Relaxed structures: Im-3m Cr(110) on P63/mmc MoSe2(0001)

4 cells of Cr(110) on 5 of MoSe2(0001), with [001] along [1-100]; the film is strained by −0.9% and −2.9% in the plane and +2.0% along its normal. The learned potential PET-MAD placed the film on the substrate, for up to three pairs of terminations. DFT then relaxed up to 6 Å on each side of the interface, with the rest of the substrate held and the rest of the film rigid, and the same atoms of each slab alone.

The interface (Cr48Mo20Se40), relaxed in r2SCAN+rVV10:
108
Lattice="0 5.733 0 -8.2749 -2.8665 0 0 0 50.4" pbc="T T F"
Se -6.615 -1.911 7.213
Se -8.27 0.955 7.213
Se -4.96 0.955 7.213
Se -1.65 0.955 7.213
Se -3.305 3.822 7.213
Mo -8.272 -0.956 8.867
Mo -4.962 -0.956 8.867
Mo -6.617 1.91 8.867
Mo -3.307 1.91 8.867
Mo -1.652 4.777 8.867
Se -6.617 -1.912 10.516
Se -8.273 0.954 10.516
Se -4.963 0.954 10.516
Se -1.653 0.954 10.516
Se -3.308 3.821 10.516
Se -4.965 -0.956 13.801
Se -6.62 1.911 13.801
Se -3.31 1.911 13.801
Se 0 1.911 13.801
Se -1.655 4.777 13.801
Mo -6.62 -1.911 15.46
Mo -4.965 0.956 15.46
Mo -1.655 0.956 15.46
Mo -3.31 3.822 15.46
Mo 0 3.822 15.46
Se -4.965 -0.956 17.119
Se -6.62 1.911 17.119
Se -3.31 1.911 17.119
Se 0 1.911 17.119
Se -1.655 4.777 17.119
Se -6.62 -1.911 20.364
Se -4.965 0.956 20.364
Se -1.655 0.956 20.364
Se -3.31 3.822 20.364
Se 0 3.822 20.364
Mo -4.965 -0.956 22.023
Mo -6.62 1.911 22.023
Mo -3.31 1.911 22.023
Mo 0 1.911 22.023
Mo -1.655 4.777 22.023
Se -6.62 -1.911 23.682
Se -4.965 0.956 23.682
Se -1.655 0.956 23.682
Se -3.31 3.822 23.682
Se 0 3.822 23.682
Se -4.966 -0.961 26.891
Se -6.63 1.918 26.882
Se -3.316 1.905 26.893
Se -0.004 1.92 26.917
Se -1.653 4.784 26.882
Mo -4.989 0.961 28.531
Mo -3.295 3.829 28.529
Mo -0.004 3.865 28.543
Mo -6.605 -1.931 28.554
Mo -1.675 0.934 28.555
Se -4.94 -0.949 30.219
Se -3.34 1.918 30.214
Se -0.003 1.929 30.18
Se -6.625 1.905 30.315
Se -1.659 4.769 30.324
Cr -8.242 -0.907 32.616
Cr -4.123 -0.903 32.597
Cr -6.167 0.537 32.619
Cr -2.036 0.512 32.599
Cr -8.242 1.958 32.554
Cr -4.085 1.963 32.601
Cr -6.174 3.381 32.599
Cr -2.041 3.403 32.618
Cr -8.242 -2.342 34.686
Cr -6.178 -0.91 34.694
Cr -8.242 0.528 34.691
Cr -4.103 0.527 34.69
Cr -6.17 1.961 34.684
Cr -2.032 1.957 34.694
Cr -4.105 3.394 34.69
Cr -2.038 4.827 34.683
Cr -8.241 -0.907 36.788
Cr -4.1 -0.907 36.782
Cr -6.173 0.526 36.785
Cr -2.035 0.527 36.784
Cr -8.242 1.959 36.779
Cr -4.108 1.96 36.783
Cr -6.174 3.393 36.785
Cr -2.035 3.392 36.785
Cr -8.242 -2.341 38.884
Cr -6.173 -0.907 38.884
Cr -8.242 0.526 38.884
Cr -4.104 0.526 38.884
Cr -6.173 1.959 38.884
Cr -2.035 1.959 38.884
Cr -4.104 3.392 38.884
Cr -2.035 4.826 38.884
Cr -8.242 -0.907 41.013
Cr -4.104 -0.907 41.013
Cr -6.173 0.526 41.013
Cr -2.035 0.526 41.013
Cr -8.242 1.959 41.013
Cr -4.104 1.959 41.013
Cr -6.173 3.392 41.013
Cr -2.035 3.392 41.013
Cr -8.242 -2.341 43.142
Cr -6.173 -0.907 43.142
Cr -8.242 0.526 43.142
Cr -4.104 0.526 43.142
Cr -6.173 1.959 43.142
Cr -2.035 1.959 43.142
Cr -4.104 3.392 43.142
Cr -2.035 4.826 43.142

The strained slab of Im-3m Cr(110) alone (Cr48), relaxed in r2SCAN+rVV10:
48
Lattice="0 5.733 0 -8.2749 -2.8665 0 0 0 24" pbc="T T F"
Cr -8.242 -0.907 6.746
Cr -4.105 -0.907 6.746
Cr -6.174 0.526 6.746
Cr -2.036 0.526 6.746
Cr -8.242 1.959 6.746
Cr -4.105 1.959 6.746
Cr -6.174 3.392 6.747
Cr -2.036 3.392 6.746
Cr -8.242 -2.341 8.851
Cr -6.174 -0.907 8.851
Cr -8.242 0.526 8.851
Cr -4.105 0.526 8.851
Cr -6.174 1.959 8.851
Cr -2.036 1.959 8.851
Cr -4.105 3.392 8.851
Cr -2.036 4.826 8.851
Cr -8.243 -0.907 10.956
Cr -4.105 -0.907 10.956
Cr -6.174 0.526 10.956
Cr -2.036 0.526 10.956
Cr -8.243 1.959 10.956
Cr -4.105 1.959 10.956
Cr -6.174 3.393 10.956
Cr -2.036 3.393 10.956
Cr -8.243 -2.34 13.065
Cr -6.174 -0.907 13.065
Cr -8.243 0.526 13.065
Cr -4.105 0.526 13.065
Cr -6.174 1.959 13.065
Cr -2.037 1.959 13.065
Cr -4.105 3.393 13.065
Cr -2.037 4.826 13.065
Cr -8.243 -0.907 15.194
Cr -4.105 -0.907 15.194
Cr -6.174 0.526 15.194
Cr -2.037 0.526 15.194
Cr -8.243 1.959 15.194
Cr -4.105 1.959 15.194
Cr -6.174 3.393 15.194
Cr -2.037 3.393 15.194
Cr -8.243 -2.34 17.323
Cr -6.174 -0.907 17.323
Cr -8.243 0.526 17.323
Cr -4.105 0.526 17.323
Cr -6.174 1.959 17.323
Cr -2.037 1.959 17.323
Cr -4.105 3.393 17.323
Cr -2.037 4.826 17.323
